Relaxed structures from a DFT study of an adlayer of atomic H on Mo(110)

They can include metastable forms and reference structures, such as a clean host or a free molecule. Learned potentials proposed many of the starting structures, and made any amorphous part.

A slab (HMo64), relaxed in rev-vdW-DF2 with the first 32 atoms held:
65
Lattice="10.9074 0 0 -3.6358 10.2836 0 0 0 22.5" pbc="T T F"
Mo 0 0 6
Mo 2.727 0 6
Mo 5.454 0 6
Mo 8.181 0 6
Mo -0.909 2.571 6
Mo 1.818 2.571 6
Mo 4.545 2.571 6
Mo 7.272 2.571 6
Mo -1.818 5.142 6
Mo 0.909 5.142 6
Mo 3.636 5.142 6
Mo 6.363 5.142 6
Mo -2.727 7.713 6
Mo 0 7.713 6
Mo 2.727 7.713 6
Mo 5.454 7.713 6
Mo 0.909 1.285 8.226
Mo 3.636 1.285 8.226
Mo 6.363 1.285 8.226
Mo 9.089 1.285 8.226
Mo 0 3.856 8.226
Mo 2.727 3.856 8.226
Mo 5.454 3.856 8.226
Mo 8.181 3.856 8.226
Mo -0.909 6.427 8.226
Mo 1.818 6.427 8.226
Mo 4.545 6.427 8.226
Mo 7.272 6.427 8.226
Mo -1.818 8.998 8.226
Mo 0.909 8.998 8.226
Mo 3.636 8.998 8.226
Mo 6.363 8.998 8.226
Mo 2.724 0 10.466
Mo 5.458 0 10.46
Mo 8.179 0.001 10.462
Mo 10.902 0.004 10.458
Mo -0.91 2.573 10.462
Mo 1.817 2.571 10.461
Mo 4.546 2.568 10.463
Mo 7.27 2.572 10.464
Mo -1.816 5.138 10.46
Mo 0.91 5.139 10.462
Mo 3.637 5.141 10.461
Mo 6.365 5.142 10.463
Mo -2.727 7.716 10.466
Mo 0.002 7.711 10.467
Mo 2.73 7.713 10.462
Mo 5.454 7.714 10.461
Mo 0.907 1.287 12.6
Mo 3.623 1.294 12.595
Mo 6.361 1.276 12.599
Mo 9.084 1.29 12.597
Mo 2.735 3.85 12.603
Mo 0.001 3.866 12.603
Mo 5.456 3.855 12.599
Mo 8.189 3.862 12.599
Mo -0.883 6.415 12.617
Mo 1.851 6.404 12.595
Mo 4.554 6.422 12.603
Mo 7.26 6.437 12.596
Mo -1.851 9.021 12.608
Mo 0.93 8.977 12.617
Mo 3.627 8.994 12.604
Mo 6.361 8.999 12.6
H -0.561 8.109 13.712

A slab (HMo64), relaxed in rev-vdW-DF2 with the first 32 atoms held:
65
Lattice="10.9074 0 0 -3.6358 10.2836 0 0 0 22.5" pbc="T T F"
Mo 0 0 6
Mo 2.727 0 6
Mo 5.454 0 6
Mo 8.181 0 6
Mo -0.909 2.571 6
Mo 1.818 2.571 6
Mo 4.545 2.571 6
Mo 7.272 2.571 6
Mo -1.818 5.142 6
Mo 0.909 5.142 6
Mo 3.636 5.142 6
Mo 6.363 5.142 6
Mo -2.727 7.713 6
Mo 0 7.713 6
Mo 2.727 7.713 6
Mo 5.454 7.713 6
Mo 0.909 1.285 8.226
Mo 3.636 1.285 8.226
Mo 6.363 1.285 8.226
Mo 9.089 1.285 8.226
Mo 0 3.856 8.226
Mo 2.727 3.856 8.226
Mo 5.454 3.856 8.226
Mo 8.181 3.856 8.226
Mo -0.909 6.427 8.226
Mo 1.818 6.427 8.226
Mo 4.545 6.427 8.226
Mo 7.272 6.427 8.226
Mo -1.818 8.998 8.226
Mo 0.909 8.998 8.226
Mo 3.636 8.998 8.226
Mo 6.363 8.998 8.226
Mo 0.001 0 10.462
Mo 2.722 0 10.46
Mo 5.457 0.001 10.467
Mo -0.909 2.57 10.461
Mo 1.815 2.571 10.462
Mo 4.543 2.572 10.467
Mo 7.272 2.568 10.466
Mo 0.908 5.143 10.461
Mo 3.635 5.145 10.462
Mo 6.361 5.146 10.46
Mo 9.087 5.142 10.463
Mo -2.725 7.712 10.464
Mo -0.001 7.716 10.463
Mo 2.728 7.713 10.461
Mo 5.454 7.712 10.462
Mo 4.55 10.28 10.458
Mo 0.917 1.289 12.603
Mo 3.615 1.308 12.617
Mo 6.394 1.264 12.608
Mo 9.09 1.285 12.6
Mo 8.194 3.847 12.595
Mo -0.011 3.863 12.603
Mo 2.695 3.879 12.594
Mo 5.426 3.869 12.617
Mo -0.912 6.429 12.6
Mo 1.809 6.435 12.602
Mo 4.545 6.417 12.604
Mo 7.262 6.422 12.599
Mo -1.815 9.008 12.599
Mo 0.922 8.989 12.596
Mo 3.637 8.997 12.6
Mo 6.368 8.995 12.597
H 5.103 2.176 13.713

A slab (H3Mo64), relaxed in rev-vdW-DF2 with the first 32 atoms held:
67
Lattice="10.9074 0 0 -3.6358 10.2836 0 0 0 22.5" pbc="T T F"
Mo 0 0 6
Mo 2.727 0 6
Mo 5.454 0 6
Mo 8.181 0 6
Mo -0.909 2.571 6
Mo 1.818 2.571 6
Mo 4.545 2.571 6
Mo 7.272 2.571 6
Mo -1.818 5.142 6
Mo 0.909 5.142 6
Mo 3.636 5.142 6
Mo 6.363 5.142 6
Mo -2.727 7.713 6
Mo 0 7.713 6
Mo 2.727 7.713 6
Mo 5.454 7.713 6
Mo 0.909 1.285 8.226
Mo 3.636 1.285 8.226
Mo 6.363 1.285 8.226
Mo 9.089 1.285 8.226
Mo 0 3.856 8.226
Mo 2.727 3.856 8.226
Mo 5.454 3.856 8.226
Mo 8.181 3.856 8.226
Mo -0.909 6.427 8.226
Mo 1.818 6.427 8.226
Mo 4.545 6.427 8.226
Mo 7.272 6.427 8.226
Mo -1.818 8.998 8.226
Mo 0.909 8.998 8.226
Mo 3.636 8.998 8.226
Mo 6.363 8.998 8.226
Mo 2.728 0.001 10.461
Mo 5.451 0 10.452
Mo 8.175 0 10.466
Mo -0.909 2.578 10.457
Mo 1.816 2.573 10.459
Mo 4.544 2.573 10.465
Mo 7.273 2.571 10.468
Mo -1.818 5.141 10.455
Mo 0.911 5.142 10.467
Mo 3.634 5.144 10.455
Mo 6.362 5.142 10.463
Mo -2.724 7.707 10.459
Mo -0.001 7.714 10.468
Mo 2.722 7.711 10.462
Mo 5.456 7.712 10.462
Mo -3.636 10.281 10.464
Mo 0.918 1.278 12.603
Mo 3.617 1.291 12.603
Mo 6.344 1.287 12.622
Mo 9.097 1.282 12.62
Mo -0.005 3.84 12.602
Mo 8.202 3.84 12.623
Mo 2.719 3.855 12.605
Mo 5.418 3.884 12.607
Mo -0.928 6.435 12.618
Mo 1.851 6.415 12.606
Mo 4.557 6.425 12.599
Mo 7.271 6.433 12.604
Mo -1.845 9.019 12.601
Mo 0.902 9.023 12.624
Mo 3.623 9.022 12.618
Mo 6.391 8.976 12.611
H 6.712 2.966 13.708
H 0.549 7.328 13.702
H 5.106 9.89 13.721

A slab (H3Mo64), relaxed in rev-vdW-DF2 with the first 32 atoms held:
67
Lattice="10.9074 0 0 -3.6358 10.2836 0 0 0 22.5" pbc="T T F"
Mo 0 0 6
Mo 2.727 0 6
Mo 5.454 0 6
Mo 8.181 0 6
Mo -0.909 2.571 6
Mo 1.818 2.571 6
Mo 4.545 2.571 6
Mo 7.272 2.571 6
Mo -1.818 5.142 6
Mo 0.909 5.142 6
Mo 3.636 5.142 6
Mo 6.363 5.142 6
Mo -2.727 7.713 6
Mo 0 7.713 6
Mo 2.727 7.713 6
Mo 5.454 7.713 6
Mo 0.909 1.285 8.226
Mo 3.636 1.285 8.226
Mo 6.363 1.285 8.226
Mo 9.089 1.285 8.226
Mo 0 3.856 8.226
Mo 2.727 3.856 8.226
Mo 5.454 3.856 8.226
Mo 8.181 3.856 8.226
Mo -0.909 6.427 8.226
Mo 1.818 6.427 8.226
Mo 4.545 6.427 8.226
Mo 7.272 6.427 8.226
Mo -1.818 8.998 8.226
Mo 0.909 8.998 8.226
Mo 3.636 8.998 8.226
Mo 6.363 8.998 8.226
Mo 0.002 0.002 10.455
Mo 2.726 0 10.466
Mo -0.905 2.569 10.463
Mo 1.817 2.571 10.462
Mo 4.545 2.572 10.467
Mo 7.273 2.569 10.466
Mo -1.808 5.136 10.454
Mo 0.912 5.139 10.462
Mo 3.634 5.14 10.455
Mo 6.363 5.138 10.467
Mo -2.723 7.713 10.466
Mo 0.003 7.713 10.465
Mo 2.729 7.718 10.465
Mo 5.457 7.711 10.46
Mo 1.82 10.282 10.454
Mo 4.542 10.28 10.466
Mo 0.917 1.269 12.602
Mo 3.608 1.305 12.595
Mo 6.384 1.267 12.622
Mo 9.104 1.271 12.591
Mo 8.216 3.836 12.621
Mo -0.001 3.858 12.613
Mo 2.744 3.855 12.602
Mo 5.431 3.879 12.612
Mo -0.879 6.401 12.621
Mo 1.837 6.419 12.592
Mo 4.578 6.419 12.625
Mo 7.281 6.421 12.591
Mo -1.846 9.011 12.612
Mo 0.934 8.986 12.621
Mo 3.608 9.018 12.618
Mo 6.384 8.97 12.625
H 6.734 2.96 13.709
H -0.547 8.092 13.709
H 4.902 8.104 13.728

A slab (H3Mo64), relaxed in rev-vdW-DF2 with the first 32 atoms held:
67
Lattice="10.9074 0 0 -3.6358 10.2836 0 0 0 22.5" pbc="T T F"
Mo 0 0 6
Mo 2.727 0 6
Mo 5.454 0 6
Mo 8.181 0 6
Mo -0.909 2.571 6
Mo 1.818 2.571 6
Mo 4.545 2.571 6
Mo 7.272 2.571 6
Mo -1.818 5.142 6
Mo 0.909 5.142 6
Mo 3.636 5.142 6
Mo 6.363 5.142 6
Mo -2.727 7.713 6
Mo 0 7.713 6
Mo 2.727 7.713 6
Mo 5.454 7.713 6
Mo 0.909 1.285 8.226
Mo 3.636 1.285 8.226
Mo 6.363 1.285 8.226
Mo 9.089 1.285 8.226
Mo 0 3.856 8.226
Mo 2.727 3.856 8.226
Mo 5.454 3.856 8.226
Mo 8.181 3.856 8.226
Mo -0.909 6.427 8.226
Mo 1.818 6.427 8.226
Mo 4.545 6.427 8.226
Mo 7.272 6.427 8.226
Mo -1.818 8.998 8.226
Mo 0.909 8.998 8.226
Mo 3.636 8.998 8.226
Mo 6.363 8.998 8.226
Mo 2.731 0.004 10.46
Mo 8.178 0.003 10.46
Mo 10.902 0.003 10.465
Mo 1.817 2.572 10.461
Mo 4.545 2.568 10.464
Mo 7.277 2.572 10.459
Mo 9.991 2.571 10.457
Mo 0.907 5.144 10.465
Mo 3.639 5.137 10.463
Mo 6.366 5.134 10.458
Mo 9.087 5.141 10.462
Mo -2.723 7.713 10.464
Mo 0.005 7.713 10.457
Mo 2.725 7.715 10.458
Mo 5.451 7.715 10.463
Mo 1.819 10.281 10.465
Mo 0.906 1.285 12.592
Mo 3.603 1.297 12.61
Mo 6.382 1.263 12.614
Mo 9.08 1.293 12.606
Mo 2.757 3.837 12.613
Mo -0.013 3.872 12.62
Mo 5.453 3.87 12.597
Mo 8.187 3.86 12.61
Mo -0.903 6.438 12.589
Mo 1.814 6.435 12.624
Mo 4.553 6.421 12.598
Mo 7.288 6.418 12.624
Mo -1.818 8.993 12.622
Mo 0.916 8.979 12.624
Mo 3.659 8.968 12.598
Mo 6.34 9.016 12.612
H 4.901 0.386 13.715
H 1.466 4.748 13.726
H 7.62 8.104 13.726

A slab (H3Mo64), relaxed in rev-vdW-DF2 with the first 32 atoms held:
67
Lattice="10.9074 0 0 -3.6358 10.2836 0 0 0 22.5" pbc="T T F"
Mo 0 0 6
Mo 2.727 0 6
Mo 5.454 0 6
Mo 8.181 0 6
Mo -0.909 2.571 6
Mo 1.818 2.571 6
Mo 4.545 2.571 6
Mo 7.272 2.571 6
Mo -1.818 5.142 6
Mo 0.909 5.142 6
Mo 3.636 5.142 6
Mo 6.363 5.142 6
Mo -2.727 7.713 6
Mo 0 7.713 6
Mo 2.727 7.713 6
Mo 5.454 7.713 6
Mo 0.909 1.285 8.226
Mo 3.636 1.285 8.226
Mo 6.363 1.285 8.226
Mo 9.089 1.285 8.226
Mo 0 3.856 8.226
Mo 2.727 3.856 8.226
Mo 5.454 3.856 8.226
Mo 8.181 3.856 8.226
Mo -0.909 6.427 8.226
Mo 1.818 6.427 8.226
Mo 4.545 6.427 8.226
Mo 7.272 6.427 8.226
Mo -1.818 8.998 8.226
Mo 0.909 8.998 8.226
Mo 3.636 8.998 8.226
Mo 6.363 8.998 8.226
Mo -0.001 0.003 10.462
Mo 2.724 0.008 10.464
Mo -0.907 2.571 10.46
Mo 1.815 2.57 10.456
Mo 4.544 2.567 10.468
Mo 7.278 2.573 10.457
Mo -1.815 5.144 10.466
Mo 0.913 5.142 10.461
Mo 3.638 5.139 10.462
Mo 6.362 5.141 10.461
Mo -2.727 7.714 10.465
Mo -0.002 7.71 10.461
Mo 2.723 7.709 10.462
Mo 5.457 7.71 10.458
Mo 1.817 10.281 10.463
Mo 4.547 10.282 10.46
Mo 0.914 1.283 12.606
Mo 3.601 1.308 12.613
Mo 6.384 1.259 12.625
Mo 9.076 1.288 12.611
Mo 2.758 3.847 12.623
Mo 8.203 3.83 12.602
Mo -0.014 3.869 12.597
Mo 5.477 3.852 12.592
Mo -0.876 6.415 12.61
Mo 1.797 6.45 12.616
Mo 4.569 6.412 12.626
Mo 7.255 6.434 12.624
Mo -1.86 9.023 12.616
Mo 0.948 8.983 12.62
Mo 3.646 8.991 12.598
Mo 6.338 9.001 12.595
H 4.897 0.399 13.72
H 3.093 5.537 13.728
H -2.173 7.325 13.714

A slab (H16Mo64), relaxed in rev-vdW-DF2 with the first 32 atoms held:
80
Lattice="10.9074 0 0 -3.6358 10.2836 0 0 0 22.5" pbc="T T F"
Mo 0 0 6
Mo 2.727 0 6
Mo 5.454 0 6
Mo 8.181 0 6
Mo -0.909 2.571 6
Mo 1.818 2.571 6
Mo 4.545 2.571 6
Mo 7.272 2.571 6
Mo -1.818 5.142 6
Mo 0.909 5.142 6
Mo 3.636 5.142 6
Mo 6.363 5.142 6
Mo -2.727 7.713 6
Mo 0 7.713 6
Mo 2.727 7.713 6
Mo 5.454 7.713 6
Mo 0.909 1.285 8.226
Mo 3.636 1.285 8.226
Mo 6.363 1.285 8.226
Mo 9.089 1.285 8.226
Mo 0 3.856 8.226
Mo 2.727 3.856 8.226
Mo 5.454 3.856 8.226
Mo 8.181 3.856 8.226
Mo -0.909 6.427 8.226
Mo 1.818 6.427 8.226
Mo 4.545 6.427 8.226
Mo 7.272 6.427 8.226
Mo -1.818 8.998 8.226
Mo 0.909 8.998 8.226
Mo 3.636 8.998 8.226
Mo 6.363 8.998 8.226
Mo -0.902 2.562 10.46
Mo 1.825 2.562 10.46
Mo 4.552 2.562 10.46
Mo 7.279 2.562 10.46
Mo -1.811 5.133 10.46
Mo 0.916 5.133 10.46
Mo 3.643 5.133 10.46
Mo 6.37 5.133 10.46
Mo -2.72 7.704 10.46
Mo 0.007 7.704 10.46
Mo 2.734 7.704 10.46
Mo 5.461 7.704 10.46
Mo -3.629 10.275 10.46
Mo -0.902 10.275 10.46
Mo 1.825 10.275 10.46
Mo 4.552 10.275 10.46
Mo 0.951 1.251 12.656
Mo 3.678 1.251 12.656
Mo 6.405 1.251 12.656
Mo 9.131 1.251 12.656
Mo 0.042 3.822 12.656
Mo 2.769 3.822 12.656
Mo 5.496 3.822 12.656
Mo 8.222 3.822 12.656
Mo -0.867 6.393 12.656
Mo 1.86 6.393 12.656
Mo 4.587 6.393 12.656
Mo 7.313 6.393 12.656
Mo -1.776 8.963 12.656
Mo 0.951 8.963 12.656
Mo 3.678 8.963 12.656
Mo 6.405 8.964 12.656
H 2.233 0.344 13.744
H 4.96 0.344 13.743
H 7.687 0.344 13.743
H 10.414 0.344 13.743
H 1.324 2.915 13.743
H 4.051 2.915 13.743
H 6.778 2.915 13.744
H 9.505 2.915 13.744
H 0.416 5.486 13.743
H 3.142 5.486 13.743
H 5.869 5.486 13.744
H 8.596 5.486 13.743
H -0.494 8.056 13.743
H 2.233 8.057 13.744
H 4.96 8.057 13.743
H 7.687 8.056 13.743

A slab (H16Mo64), relaxed in rev-vdW-DF2 with the first 32 atoms held:
80
Lattice="10.9074 0 0 -3.6358 10.2836 0 0 0 22.5" pbc="T T F"
Mo 0 0 6
Mo 2.727 0 6
Mo 5.454 0 6
Mo 8.181 0 6
Mo -0.909 2.571 6
Mo 1.818 2.571 6
Mo 4.545 2.571 6
Mo 7.272 2.571 6
Mo -1.818 5.142 6
Mo 0.909 5.142 6
Mo 3.636 5.142 6
Mo 6.363 5.142 6
Mo -2.727 7.713 6
Mo 0 7.713 6
Mo 2.727 7.713 6
Mo 5.454 7.713 6
Mo 0.909 1.285 8.226
Mo 3.636 1.285 8.226
Mo 6.363 1.285 8.226
Mo 9.089 1.285 8.226
Mo 0 3.856 8.226
Mo 2.727 3.856 8.226
Mo 5.454 3.856 8.226
Mo 8.181 3.856 8.226
Mo -0.909 6.427 8.226
Mo 1.818 6.427 8.226
Mo 4.545 6.427 8.226
Mo 7.272 6.427 8.226
Mo -1.818 8.998 8.226
Mo 0.909 8.998 8.226
Mo 3.636 8.998 8.226
Mo 6.363 8.998 8.226
Mo -0.898 2.563 10.46
Mo 1.829 2.564 10.461
Mo 4.556 2.563 10.461
Mo 7.283 2.563 10.46
Mo -1.807 5.135 10.461
Mo 0.92 5.134 10.46
Mo 3.647 5.135 10.461
Mo 6.374 5.135 10.462
Mo -2.716 7.705 10.462
Mo 0.011 7.705 10.46
Mo 2.738 7.705 10.461
Mo 5.464 7.705 10.461
Mo -3.625 10.276 10.461
Mo -0.898 10.276 10.46
Mo 1.829 10.276 10.461
Mo 4.556 10.276 10.461
Mo 0.956 1.25 12.655
Mo 3.684 1.251 12.656
Mo 6.412 1.252 12.656
Mo 9.138 1.251 12.658
Mo 0.049 3.821 12.656
Mo 2.776 3.823 12.656
Mo 5.501 3.822 12.657
Mo 8.228 3.822 12.656
Mo -0.861 6.394 12.655
Mo 1.867 6.393 12.657
Mo 4.593 6.393 12.656
Mo 7.319 6.394 12.659
Mo -1.769 8.965 12.657
Mo 0.956 8.963 12.656
Mo 3.683 8.965 12.656
Mo 6.411 8.964 12.656
H 2.236 0.349 13.745
H 4.965 0.346 13.742
H 7.689 0.347 13.746
H 10.416 0.346 13.746
H 1.328 2.917 13.743
H 4.052 2.917 13.746
H 6.781 2.918 13.745
H 9.507 2.92 13.745
H 0.417 5.488 13.743
H 3.145 5.489 13.746
H 5.871 5.49 13.745
H 8.607 5.483 13.739
H -0.492 8.058 13.745
H 2.235 8.06 13.745
H 4.965 8.059 13.741
H 7.69 8.06 13.744

A slab (H16Mo64), relaxed in rev-vdW-DF2 with the first 32 atoms held:
80
Lattice="10.9074 0 0 -3.6358 10.2836 0 0 0 22.5" pbc="T T F"
Mo 0 0 6
Mo 2.727 0 6
Mo 5.454 0 6
Mo 8.181 0 6
Mo -0.909 2.571 6
Mo 1.818 2.571 6
Mo 4.545 2.571 6
Mo 7.272 2.571 6
Mo -1.818 5.142 6
Mo 0.909 5.142 6
Mo 3.636 5.142 6
Mo 6.363 5.142 6
Mo -2.727 7.713 6
Mo 0 7.713 6
Mo 2.727 7.713 6
Mo 5.454 7.713 6
Mo 0.909 1.285 8.226
Mo 3.636 1.285 8.226
Mo 6.363 1.285 8.226
Mo 9.089 1.285 8.226
Mo 0 3.856 8.226
Mo 2.727 3.856 8.226
Mo 5.454 3.856 8.226
Mo 8.181 3.856 8.226
Mo -0.909 6.427 8.226
Mo 1.818 6.427 8.226
Mo 4.545 6.427 8.226
Mo 7.272 6.427 8.226
Mo -1.818 8.998 8.226
Mo 0.909 8.998 8.226
Mo 3.636 8.998 8.226
Mo 6.363 8.998 8.226
Mo 2.717 0.006 10.46
Mo 5.445 0.006 10.46
Mo 8.171 0.006 10.461
Mo 10.898 0.006 10.461
Mo 1.808 2.577 10.46
Mo 4.536 2.577 10.46
Mo 7.262 2.577 10.461
Mo 9.989 2.577 10.461
Mo 0.9 5.148 10.46
Mo 3.627 5.148 10.46
Mo 6.353 5.148 10.461
Mo 9.08 5.148 10.461
Mo -0.01 7.719 10.46
Mo 2.718 7.719 10.46
Mo 5.445 7.719 10.461
Mo 8.171 7.719 10.461
Mo 0.862 1.317 12.656
Mo 3.59 1.317 12.656
Mo 6.316 1.317 12.656
Mo 9.043 1.317 12.656
Mo -0.047 3.888 12.656
Mo 2.681 3.887 12.656
Mo 5.407 3.888 12.656
Mo 8.134 3.888 12.656
Mo -0.956 6.458 12.656
Mo 1.772 6.458 12.656
Mo 4.498 6.459 12.656
Mo 7.225 6.459 12.656
Mo -1.865 9.029 12.656
Mo 0.863 9.029 12.656
Mo 3.589 9.03 12.656
Mo 6.316 9.03 12.656
H -0.417 2.222 13.743
H 2.31 2.221 13.743
H 5.036 2.222 13.743
H 7.764 2.222 13.744
H -1.326 4.792 13.744
H 1.401 4.792 13.743
H 4.127 4.793 13.743
H 6.855 4.793 13.744
H -2.235 7.363 13.743
H 0.493 7.363 13.743
H 3.218 7.363 13.743
H 5.947 7.364 13.744
H -3.144 9.934 13.743
H -0.416 9.934 13.743
H 2.309 9.934 13.743
H 5.038 9.935 13.744

A slab (H17Mo64), relaxed in rev-vdW-DF2 with the first 32 atoms held:
81
Lattice="10.9074 0 0 -3.6358 10.2836 0 0 0 22.5" pbc="T T F"
Mo 0 0 6
Mo 2.727 0 6
Mo 5.454 0 6
Mo 8.181 0 6
Mo -0.909 2.571 6
Mo 1.818 2.571 6
Mo 4.545 2.571 6
Mo 7.272 2.571 6
Mo -1.818 5.142 6
Mo 0.909 5.142 6
Mo 3.636 5.142 6
Mo 6.363 5.142 6
Mo -2.727 7.713 6
Mo 0 7.713 6
Mo 2.727 7.713 6
Mo 5.454 7.713 6
Mo 0.909 1.285 8.226
Mo 3.636 1.285 8.226
Mo 6.363 1.285 8.226
Mo 9.089 1.285 8.226
Mo 0 3.856 8.226
Mo 2.727 3.856 8.226
Mo 5.454 3.856 8.226
Mo 8.181 3.856 8.226
Mo -0.909 6.427 8.226
Mo 1.818 6.427 8.226
Mo 4.545 6.427 8.226
Mo 7.272 6.427 8.226
Mo -1.818 8.998 8.226
Mo 0.909 8.998 8.226
Mo 3.636 8.998 8.226
Mo 6.363 8.998 8.226
Mo 1.821 10.277 10.445
Mo -0.9 2.561 10.457
Mo 1.824 2.565 10.461
Mo 4.549 2.568 10.458
Mo 7.285 2.569 10.46
Mo -1.813 5.14 10.472
Mo 0.917 5.135 10.463
Mo 3.639 5.131 10.464
Mo 6.371 5.147 10.476
Mo -2.715 7.714 10.466
Mo 0.013 7.707 10.454
Mo 2.735 7.697 10.457
Mo 5.464 7.699 10.469
Mo -3.633 10.276 10.458
Mo -0.9 10.279 10.457
Mo 4.551 10.277 10.45
Mo 6.394 1.22 12.634
Mo 5.471 3.779 12.636
Mo -1.776 8.968 12.647
Mo 0.956 8.963 12.647
Mo 3.672 8.971 12.644
Mo 6.413 9.002 12.635
Mo 3.668 1.247 12.661
Mo 0.954 1.269 12.654
Mo 9.133 1.277 12.656
Mo 0.03 3.826 12.659
Mo 2.782 3.837 12.664
Mo 8.222 3.824 12.67
Mo -0.868 6.402 12.652
Mo 1.877 6.402 12.661
Mo 4.596 6.447 12.697
Mo 7.289 6.385 12.738
H 6.843 4.735 13.63
H 4.942 0.343 13.749
H 7.677 0.34 13.729
H 2.225 0.364 13.749
H 10.412 0.37 13.742
H 6.703 2.768 13.706
H 1.318 2.924 13.743
H 0.413 5.486 13.733
H -0.489 8.067 13.733
H 7.713 8.1 13.719
H 4.02 2.916 13.767
H 9.486 2.926 13.776
H 3.16 5.502 13.76
H 8.698 5.604 13.777
H 2.22 8.066 13.754
H 4.927 8.156 13.765
H 5.919 6.352 14.042

A slab (H17Mo64), relaxed in rev-vdW-DF2 with the first 32 atoms held:
81
Lattice="10.9074 0 0 -3.6358 10.2836 0 0 0 22.5" pbc="T T F"
Mo 0 0 6
Mo 2.727 0 6
Mo 5.454 0 6
Mo 8.181 0 6
Mo -0.909 2.571 6
Mo 1.818 2.571 6
Mo 4.545 2.571 6
Mo 7.272 2.571 6
Mo -1.818 5.142 6
Mo 0.909 5.142 6
Mo 3.636 5.142 6
Mo 6.363 5.142 6
Mo -2.727 7.713 6
Mo 0 7.713 6
Mo 2.727 7.713 6
Mo 5.454 7.713 6
Mo 0.909 1.285 8.226
Mo 3.636 1.285 8.226
Mo 6.363 1.285 8.226
Mo 9.089 1.285 8.226
Mo 0 3.856 8.226
Mo 2.727 3.856 8.226
Mo 5.454 3.856 8.226
Mo 8.181 3.856 8.226
Mo -0.909 6.427 8.226
Mo 1.818 6.427 8.226
Mo 4.545 6.427 8.226
Mo 7.272 6.427 8.226
Mo -1.818 8.998 8.226
Mo 0.909 8.998 8.226
Mo 3.636 8.998 8.226
Mo 6.363 8.998 8.226
Mo 1.824 2.569 10.446
Mo -2.711 7.704 10.45
Mo -0.903 10.28 10.45
Mo 8.179 -0.001 10.474
Mo -0.904 2.566 10.465
Mo 4.563 2.569 10.459
Mo 7.282 2.573 10.466
Mo -1.808 5.138 10.461
Mo 0.914 5.136 10.458
Mo 3.644 5.128 10.455
Mo 6.368 5.136 10.464
Mo 0.008 7.713 10.456
Mo 2.733 7.704 10.469
Mo 5.45 7.704 10.476
Mo -3.63 10.269 10.456
Mo 1.84 10.28 10.469
Mo 0.993 1.292 12.64
Mo 3.681 1.257 12.644
Mo 9.159 1.279 12.64
Mo 2.772 3.817 12.645
Mo 1.85 6.385 12.633
Mo 0.919 8.948 12.634
Mo 6.425 8.984 12.623
Mo 6.366 1.223 12.698
Mo 0.041 3.83 12.671
Mo 5.499 3.821 12.663
Mo 8.217 3.814 12.662
Mo -0.885 6.386 12.654
Mo 4.596 6.433 12.679
Mo 7.298 6.42 12.66
Mo -1.787 8.966 12.655
Mo 3.682 8.96 12.762
H 2.241 0.367 13.735
H 10.547 0.43 13.677
H 4.051 2.932 13.747
H 0.397 5.491 13.747
H 3.156 5.462 13.701
H 8.583 5.503 13.741
H 2.154 8.017 13.729
H -0.514 8.056 13.744
H 5.106 9.885 13.651
H 4.874 0.349 13.766
H 1.309 2.938 13.77
H 6.78 2.905 13.753
H 9.495 2.942 13.765
H 5.878 5.515 13.756
H 7.664 8.074 13.761
H 6.925 0.028 14.042
H 4.437 7.779 14.007

A slab (H17Mo64), relaxed in rev-vdW-DF2 with the first 32 atoms held:
81
Lattice="10.9074 0 0 -3.6358 10.2836 0 0 0 22.5" pbc="T T F"
Mo 0 0 6
Mo 2.727 0 6
Mo 5.454 0 6
Mo 8.181 0 6
Mo -0.909 2.571 6
Mo 1.818 2.571 6
Mo 4.545 2.571 6
Mo 7.272 2.571 6
Mo -1.818 5.142 6
Mo 0.909 5.142 6
Mo 3.636 5.142 6
Mo 6.363 5.142 6
Mo -2.727 7.713 6
Mo 0 7.713 6
Mo 2.727 7.713 6
Mo 5.454 7.713 6
Mo 0.909 1.285 8.226
Mo 3.636 1.285 8.226
Mo 6.363 1.285 8.226
Mo 9.089 1.285 8.226
Mo 0 3.856 8.226
Mo 2.727 3.856 8.226
Mo 5.454 3.856 8.226
Mo 8.181 3.856 8.226
Mo -0.909 6.427 8.226
Mo 1.818 6.427 8.226
Mo 4.545 6.427 8.226
Mo 7.272 6.427 8.226
Mo -1.818 8.998 8.226
Mo 0.909 8.998 8.226
Mo 3.636 8.998 8.226
Mo 6.363 8.998 8.226
Mo 6.372 5.127 10.45
Mo -0.892 10.28 10.45
Mo 0.008 0.001 10.471
Mo -0.905 2.566 10.457
Mo 1.825 2.567 10.464
Mo 4.552 2.566 10.456
Mo 7.28 2.565 10.457
Mo -1.81 5.133 10.454
Mo 0.917 5.136 10.459
Mo 3.642 5.136 10.464
Mo -2.723 7.71 10.476
Mo 0.011 7.708 10.454
Mo 2.733 7.711 10.457
Mo 5.456 7.705 10.471
Mo 1.827 10.278 10.457
Mo 4.57 10.266 10.468
Mo 6.416 1.248 12.65
Mo 0.956 1.273 12.634
Mo 3.698 1.276 12.648
Mo 5.483 3.801 12.648
Mo 4.572 6.387 12.634
Mo 7.31 6.402 12.647
Mo -1.781 8.97 12.647
Mo 9.133 1.261 12.654
Mo 0.041 3.842 12.65
Mo 2.766 3.829 12.672
Mo 8.223 3.829 12.661
Mo -0.89 6.414 12.662
Mo 1.845 6.394 12.65
Mo 0.949 8.967 12.661
Mo 3.673 8.966 12.654
Mo 6.454 8.934 12.783
H 7.7 0.34 13.739
H 2.309 0.362 13.673
H 4.961 0.353 13.74
H 1.319 2.94 13.744
H 6.775 2.919 13.74
H 9.51 2.931 13.742
H 5.882 5.416 13.673
H 0.398 5.503 13.744
H 3.121 5.49 13.743
H 2.224 8.053 13.742
H 10.345 0.463 13.806
H 4.03 2.935 13.776
H 8.579 5.516 13.763
H -0.523 8.069 13.763
H 4.829 8.089 13.806
H 6.751 7.522 14.009
H -3.023 9.122 14.009
